Relaxed structures from a DFT study of these cases:
- hydridodimethylaluminium adsorbed on amorphous Si3N4 with 4.3 NH2 and 4.3 NH per nm²
- the reaction N-H* + AlHMe2 → N-AlMe2* + H2 (AlHMe2 = hydridodimethylaluminium) on amorphous Si3N4 with 4.3 NH2 and 4.3 NH per nm²
- the reaction N-H* + AlHMe2 → N-AlHMe* + CH4 (AlHMe2 = hydridodimethylaluminium) on amorphous Si3N4 with 4.3 NH2 and 4.3 NH per nm²

They can include metastable forms and reference structures, such as a clean host or a free molecule. Learned potentials proposed many of the starting structures, and made any amorphous part.

A slab (AlC2H33N46Si31), relaxed in r2SCAN+rVV10 with the first 39 atoms held:
113
Lattice="10.7284 0 0 0.5929 10.8538 0 0 0 30" pbc="T T F"
H 2.188 4.547 6
H 5.754 2.33 6.18
H 10.494 4.26 6.169
H 3.997 7.335 6.398
H 6.981 8.052 6.418
H 3.483 2.948 6.589
H 6.258 10.457 6.727
H 5.228 4.858 6.786
Si 1.007 4.578 6.898
H 1.956 8.568 7.009
H 10.335 1.802 7.178
N 3.734 6.919 7.282
Si 5.192 1.868 7.478
N 3.711 2.662 7.536
N 8.811 6.255 7.483
H 2.967 10.382 7.474
N 5.474 0.144 7.553
H 8.732 0.884 7.606
H 11.187 8.916 7.608
N 0.959 6.191 7.706
Si 7.428 7.49 7.714
N 8.138 0.096 7.828
Si 4.791 5.75 7.882
Si 2.231 7.385 7.867
N 10.335 8.554 8.019
N 1.193 3.546 8.276
Si 10.277 6.88 8.401
N 3.258 10.443 8.433
Si 10.619 2.415 8.501
N 6.178 6.616 8.522
Si 6.696 0.455 8.708
N 6.376 2.136 8.84
Si 2.89 3.427 8.774
Si 9.291 9.658 8.783
Si 8.696 4.95 8.914
N 7.897 8.588 8.904
N 9.094 3.269 8.985
N 3.942 4.813 9.137
N 2.371 7.853 9.543
Si 2.265 0.795 9.614
N 0.542 1.137 9.563
Si 3.484 9.26 9.631
Si 7.499 3.029 9.836
N 9.797 5.969 9.782
N 7.275 4.74 9.894
N 3.09 2.255 9.988
N 4.98 8.629 10
Si 6.639 8.918 10.039
Si 6.423 6.198 10.215
N 7.104 10.53 10.346
N 9.646 10.516 10.315
Si 3.918 5.092 10.829
N 3.426 10.561 10.812
Si 10.526 0.261 10.891
Si 1.969 7.06 11.108
N 7.031 7.591 11.101
N 5.012 6.282 11.246
N 2.3 5.34 11.301
Si 10.042 5.74 11.437
N 7.801 2.454 11.453
Si 8.426 10.334 11.512
Si 3.671 2.443 11.608
N 4.646 3.788 11.59
Si 4.709 7.943 11.614
N 0.965 9.683 11.616
N 10.525 4.104 11.771
N 11.112 7.05 11.757
N 3.041 7.994 12.138
N 4.752 1.267 12.244
N 10.485 1.353 12.27
Si 9.445 2.782 12.255
Si 4.388 10.705 12.263
Si 1.443 4.25 12.42
Si 10.64 8.569 12.425
N 8.962 8.858 12.373
Si 6.465 1.778 12.545
N 2.228 2.68 12.547
H 5.097 4.005 12.474
N 8.738 6.026 12.508
Si 7.921 7.506 12.542
N 5.263 9.276 12.592
Si 2.147 9.354 12.837
N 7.396 0.388 12.9
Si 1.292 1.38 13.169
H 8.553 5.309 13.199
N 2.942 10.826 13.323
H 5.776 9.12 13.453
H 7.875 10.679 13.73
N 6.236 2.895 13.81
N 9.075 3.244 13.889
N 0.868 8.798 13.878
N 1.379 4.723 14.049
N 7.033 7.627 14.03
H 6.978 3.504 14.113
H 0.924 5.609 14.232
H 6.37 6.888 14.235
H 9.82 3.764 14.34
H 8.642 2.587 14.523
H 5.476 2.803 14.468
H 0.993 8.09 14.588
H 7.613 7.769 14.848
N 0.889 1.793 14.87
H 10.615 1.75 15.027
H 3.806 2.218 15.283
H 1.311 1.08 15.462
Al 1.645 3.598 15.492
H 4.201 3.864 15.811
C 3.488 3.042 15.934
H 10.14 4.255 16.699
H 3.593 2.686 16.964
C 0.46 4.112 16.987
H 0.779 5.057 17.441
H 0.463 3.374 17.798

A slab (H28N46Si31), relaxed in r2SCAN+rVV10 with the first 39 atoms held:
105
Lattice="10.7284 0 0 0.5929 10.8538 0 0 0 30" pbc="T T F"
H 2.188 4.547 6
H 5.754 2.33 6.18
H 10.494 4.26 6.169
H 3.997 7.335 6.398
H 6.981 8.052 6.418
H 3.483 2.948 6.589
H 6.258 10.457 6.727
H 5.228 4.858 6.786
Si 1.007 4.578 6.898
H 1.956 8.568 7.009
H 10.335 1.802 7.178
N 3.734 6.919 7.282
Si 5.192 1.868 7.478
N 3.711 2.662 7.536
N 8.811 6.255 7.483
H 2.967 10.382 7.474
N 5.474 0.144 7.553
H 8.732 0.884 7.606
H 11.187 8.916 7.608
N 0.959 6.191 7.706
Si 7.428 7.49 7.714
N 8.138 0.096 7.828
Si 4.791 5.75 7.882
Si 2.231 7.385 7.867
N 10.335 8.554 8.019
N 1.193 3.546 8.276
Si 10.277 6.88 8.401
N 3.258 10.443 8.433
Si 10.619 2.415 8.501
N 6.178 6.616 8.522
Si 6.696 0.455 8.708
N 6.376 2.136 8.84
Si 2.89 3.427 8.774
Si 9.291 9.658 8.783
Si 8.696 4.95 8.914
N 7.897 8.588 8.904
N 9.094 3.269 8.985
N 3.942 4.813 9.137
N 2.371 7.853 9.543
Si 2.261 0.795 9.616
N 0.538 1.137 9.561
Si 3.485 9.261 9.629
Si 7.496 3.029 9.838
N 9.803 5.96 9.787
N 7.274 4.74 9.892
N 3.076 2.261 9.997
N 4.979 8.625 9.999
Si 6.638 8.916 10.039
Si 6.424 6.199 10.215
N 7.101 10.53 10.344
N 9.644 10.519 10.316
Si 3.916 5.099 10.822
N 3.425 10.559 10.807
Si 10.523 0.267 10.897
Si 1.962 7.069 11.101
N 7.038 7.588 11.097
N 5.012 6.284 11.248
N 2.29 5.347 11.266
Si 10.04 5.742 11.449
N 7.787 2.46 11.458
Si 8.423 10.338 11.511
Si 3.652 2.448 11.621
N 4.631 3.793 11.596
Si 4.699 7.945 11.615
N 0.963 9.683 11.612
N 10.531 4.113 11.83
N 11.108 7.056 11.76
N 3.033 7.994 12.141
N 4.74 1.269 12.238
N 10.479 1.356 12.268
Si 9.434 2.775 12.273
Si 4.378 10.705 12.261
Si 1.469 4.262 12.396
Si 10.635 8.577 12.424
N 8.957 8.863 12.376
Si 6.448 1.775 12.541
H 5.077 4.028 12.475
N 8.73 6.023 12.514
Si 7.919 7.506 12.541
N 2.223 2.693 12.581
N 5.263 9.277 12.585
Si 2.144 9.367 12.839
N 7.384 0.39 12.898
Si 1.268 1.396 13.225
H 8.582 5.319 13.228
N 2.945 10.831 13.316
H 5.764 9.12 13.453
H 7.846 10.671 13.719
N 6.192 2.85 13.845
N 9.003 3.204 13.905
N 0.859 8.814 13.877
N 1.611 4.973 13.957
N 7.029 7.63 14.032
H 1.27 5.916 14.078
H 6.897 3.481 14.189
H 6.368 6.888 14.23
H 8.553 2.451 14.415
H 5.347 2.807 14.389
H 9.848 3.437 14.42
H 0.966 8.145 14.626
H 1.373 4.388 14.746
N 0.779 1.817 14.833
H 7.617 7.757 14.845
H 10.709 1.281 15.154
H 1.525 1.681 15.505

A slab (AlCH31N46Si31), relaxed in r2SCAN+rVV10 with the first 39 atoms held:
110
Lattice="10.7284 0 0 0.5929 10.8538 0 0 0 30" pbc="T T F"
H 2.188 4.547 6
H 5.754 2.33 6.18
H 10.494 4.26 6.169
H 3.997 7.335 6.398
H 6.981 8.052 6.418
H 3.483 2.948 6.589
H 6.258 10.457 6.727
H 5.228 4.858 6.786
Si 1.007 4.578 6.898
H 1.956 8.568 7.009
H 10.335 1.802 7.178
N 3.734 6.919 7.282
Si 5.192 1.868 7.478
N 3.711 2.662 7.536
N 8.811 6.255 7.483
H 2.967 10.382 7.474
N 5.474 0.144 7.553
H 8.732 0.884 7.606
H 11.187 8.916 7.608
N 0.959 6.191 7.706
Si 7.428 7.49 7.714
N 8.138 0.096 7.828
Si 4.791 5.75 7.882
Si 2.231 7.385 7.867
N 10.335 8.554 8.019
N 1.193 3.546 8.276
Si 10.277 6.88 8.401
N 3.258 10.443 8.433
Si 10.619 2.415 8.501
N 6.178 6.616 8.522
Si 6.696 0.455 8.708
N 6.376 2.136 8.84
Si 2.89 3.427 8.774
Si 9.291 9.658 8.783
Si 8.696 4.95 8.914
N 7.897 8.588 8.904
N 9.094 3.269 8.985
N 3.942 4.813 9.137
N 2.371 7.853 9.543
Si 2.26 0.793 9.625
N 0.541 1.143 9.56
Si 3.48 9.264 9.62
Si 7.495 3.03 9.846
N 9.802 5.947 9.786
N 7.273 4.744 9.887
N 3.075 2.261 10.006
N 4.968 8.637 9.996
Si 6.626 8.934 10.025
Si 6.411 6.193 10.208
N 7.091 10.54 10.333
N 9.638 10.543 10.309
Si 3.901 5.087 10.804
N 3.412 10.538 10.817
Si 10.519 0.289 10.896
Si 1.94 7.066 11.074
N 6.929 7.627 11.148
N 2.281 5.356 11.23
N 4.986 6.275 11.179
N 7.777 2.476 11.47
Si 10.034 5.758 11.462
Si 8.41 10.363 11.499
Si 3.632 2.462 11.643
N 4.62 3.804 11.616
Si 4.787 7.925 11.613
N 0.979 9.688 11.573
N 11.082 7.099 11.685
N 10.539 4.154 11.922
N 4.717 1.271 12.244
N 10.468 1.372 12.27
Si 9.423 2.797 12.309
N 3.015 7.892 12.268
N 8.938 8.876 12.316
Si 4.35 10.713 12.279
Si 10.613 8.598 12.368
H 4.995 4.106 12.509
Si 1.489 4.34 12.461
N 8.706 6.058 12.498
Si 6.425 1.789 12.557
N 2.213 2.734 12.602
Si 7.897 7.539 12.559
N 5.207 9.279 12.624
N 7.356 0.394 12.888
Si 2.097 9.404 12.861
Si 1.251 1.444 13.235
H 8.565 5.36 13.222
N 2.316 0.006 13.317
H 5.797 9.159 13.442
H 7.848 10.685 13.721
N 1.767 5.299 13.842
H 4.592 6.052 13.815
N 0.78 8.855 13.84
N 6.176 2.806 13.905
N 8.959 3.22 13.923
Al 3.074 6.615 13.961
N 7.03 7.694 14.044
H 6.787 3.57 14.143
H 6.265 7.044 14.217
H 5.259 2.874 14.316
H 8.423 2.515 14.419
H 9.796 3.39 14.473
H 0.843 8.222 14.622
H 1.381 4.979 14.723
N 0.756 1.903 14.824
H 7.609 7.759 14.871
H 10.772 1.306 15.227
H 1.525 1.963 15.479
H 3.258 8.755 15.491
C 3.027 7.692 15.622
H 2.093 7.645 16.194
H 3.808 7.295 16.281

A slab (AlCH31N46Si31), relaxed in r2SCAN+rVV10 with the first 39 atoms held:
110
Lattice="10.7284 0 0 0.5929 10.8538 0 0 0 30" pbc="T T F"
H 2.188 4.547 6
H 5.754 2.33 6.18
H 10.494 4.26 6.169
H 3.997 7.335 6.398
H 6.981 8.052 6.418
H 3.483 2.948 6.589
H 6.258 10.457 6.727
H 5.228 4.858 6.786
Si 1.007 4.578 6.898
H 1.956 8.568 7.009
H 10.335 1.802 7.178
N 3.734 6.919 7.282
Si 5.192 1.868 7.478
N 3.711 2.662 7.536
N 8.811 6.255 7.483
H 2.967 10.382 7.474
N 5.474 0.144 7.553
H 8.732 0.884 7.606
H 11.187 8.916 7.608
N 0.959 6.191 7.706
Si 7.428 7.49 7.714
N 8.138 0.096 7.828
Si 4.791 5.75 7.882
Si 2.231 7.385 7.867
N 10.335 8.554 8.019
N 1.193 3.546 8.276
Si 10.277 6.88 8.401
N 3.258 10.443 8.433
Si 10.619 2.415 8.501
N 6.178 6.616 8.522
Si 6.696 0.455 8.708
N 6.376 2.136 8.84
Si 2.89 3.427 8.774
Si 9.291 9.658 8.783
Si 8.696 4.95 8.914
N 7.897 8.588 8.904
N 9.094 3.269 8.985
N 3.942 4.813 9.137
N 2.371 7.853 9.543
Si 2.26 0.793 9.625
N 0.541 1.143 9.56
Si 3.48 9.264 9.62
Si 7.495 3.03 9.846
N 9.802 5.947 9.787
N 7.273 4.744 9.887
N 3.076 2.261 10.006
N 4.968 8.637 9.996
Si 6.626 8.933 10.025
Si 6.411 6.193 10.208
N 7.091 10.54 10.333
N 9.638 10.544 10.309
Si 3.901 5.087 10.804
N 3.412 10.538 10.817
Si 10.519 0.289 10.896
Si 1.94 7.065 11.073
N 6.931 7.626 11.147
N 2.281 5.356 11.23
N 4.985 6.276 11.179
N 7.777 2.476 11.47
Si 10.034 5.758 11.462
Si 8.41 10.363 11.499
Si 3.632 2.462 11.643
N 4.62 3.804 11.616
Si 4.785 7.925 11.614
N 0.979 9.688 11.572
N 11.082 7.099 11.685
N 10.539 4.154 11.923
N 4.717 1.271 12.244
N 10.469 1.372 12.271
Si 9.424 2.797 12.309
N 3.014 7.892 12.268
N 8.938 8.876 12.316
Si 4.35 10.713 12.279
Si 10.612 8.598 12.368
H 4.995 4.106 12.509
Si 1.49 4.34 12.462
N 8.706 6.058 12.499
Si 6.425 1.788 12.558
N 2.213 2.734 12.602
Si 7.897 7.539 12.558
N 5.207 9.279 12.623
N 7.356 0.394 12.889
Si 2.096 9.404 12.86
Si 1.251 1.444 13.236
H 8.566 5.361 13.224
N 2.316 0.006 13.318
H 5.797 9.158 13.442
H 7.844 10.683 13.72
N 1.768 5.299 13.842
H 4.593 6.057 13.815
N 0.78 8.855 13.84
N 6.175 2.805 13.906
N 8.959 3.219 13.924
Al 3.075 6.617 13.961
N 7.031 7.696 14.043
H 6.787 3.57 14.143
H 6.265 7.047 14.218
H 5.256 2.879 14.31
H 8.425 2.514 14.419
H 9.796 3.391 14.473
H 0.843 8.222 14.621
H 1.386 4.977 14.724
N 0.758 1.906 14.824
H 7.61 7.761 14.87
H 10.777 1.309 15.231
H 1.529 1.97 15.477
H 3.26 8.754 15.492
C 3.027 7.692 15.624
H 2.092 7.648 16.193
H 3.806 7.293 16.284
